Crystal record: KLiZrN2 (P-4m2)

This crystal was built from KLiTiN2 (P-4m2; itself a randomly generated crystal) by replacing Ti by Hf, then replacing Hf by Zr.

We optimised the atoms and lattice with plane-wave PBE in VASP, keeping the symmetry. We then ran r2SCAN (VASP) on the result. For comparison we relaxed it with the machine-learned potential PET-OMat-S.

Computing times, on virtual CPUs of a shared server
Method | k-points | One run
PBE (VASP) | 10×10×6 | 1.7 min on 1 CPU
r2SCAN (VASP) | 10×10×6 | 5.3 min on 1 CPU
PET-OMat-S | n/a | under 1 s on 1 CPU
One run is the wall time to compute the 5-atom cell from scratch, at fixed geometry with those k-points, plus any analysis of its bands, orbitals and charges, which differs between methods.

In PBE, the valence edge lies off the points of symmetry and was only roughly located, which at times puts the hole mass 10% or more off.

Property | Method and value
Band gap (eV) | PBE gives 1.96, r2SCAN gives 2.29
Formation energy (eV/atom) | PBE gives −0.882, PET-OMat-S gives −0.918
Volume per atom (Å³) | PBE gives 17.88, PET-OMat-S gives 17.88
Bulk modulus (GPa) | PET-OMat-S gives 56
Harmonic-mean electron mass (m_e) | PBE gives 0.614
Harmonic-mean hole mass (m_e) | PBE gives 1.14

In PBE the gap is indirect; the valence edge is mainly N p.

At 0 K, PET-OMat-S finds no imaginary vibration in a supercell of 40 atoms.

The crystal is tetragonal (P-4m2). Its primitive cell in extended XYZ format, in Å:
5
Lattice="3.7976 0 0 0 3.7976 0 0 0 6.1988" pbc="T T T"
Li 0 0 3.099
N 1.899 0 2.193
N 0 1.899 4.006
K 0 0 0
Zr 1.899 1.899 3.099